Relaxed structures from a DFT study of gaseous W(PF3)3; name: tris(trifluorophosphine)tungsten

They can include metastable forms and fragments. An ion may have rearranged or come apart. Learned potentials proposed many of the starting structures.

The neutral form of W(PF3)3 (9 F, 3 P and 1 W atoms, singlet), relaxed in ωB97X-D3(BJ):
13
pbc="F F F"
W 1.084 0.426 0.981
F -1.404 -1.037 2.513
P -1.035 0.058 1.437
F -2.081 -0.389 0.362
F -1.901 1.224 2.057
F -0.097 -1.748 -1.241
P 1.05 -1.406 -0.234
F 1.079 -2.808 0.491
F 2.248 -1.686 -1.224
F -0.713 1.012 -1.754
P 0.423 1.521 -0.806
F -0.125 2.993 -0.643
F 1.474 1.841 -1.94

The cation of W(PF3)3 (9 F, 3 P and 1 W atoms, charge +1, doublet), relaxed in ωB97X-D3(BJ):
13
pbc="F F F"
W 0.158 1.552 -0.03
F -2.641 -0.053 -0.711
P -1.19 0.172 -1.209
F -1.48 0.651 -2.655
F -0.799 -1.299 -1.475
F 0.542 0.112 2.852
P -0.54 0.328 1.771
F -1.034 -1.123 1.593
F -1.713 0.905 2.591
F 3.208 0.325 -0.031
P 1.782 0.033 -0.56
F 2.072 -0.177 -2.061
F 1.635 -1.424 -0.076

The anion of W(PF3)3 (9 F, 3 P and 1 W atoms, charge -1, doublet), relaxed in ωB97X-D3(BJ):
13
pbc="F F F"
W 1.311 0.069 0.878
F -1.284 -1.113 2.552
P -0.78 0.037 1.557
F -2.065 -0.039 0.63
F -1.351 1.231 2.459
F -0.624 -1.523 -1.4
P 0.706 -1.502 -0.537
F 0.547 -3.015 -0.034
F 1.654 -1.889 -1.769
F -0.691 1.377 -1.52
P 0.629 1.496 -0.65
F 0.38 3.03 -0.263
F 1.568 1.842 -1.901
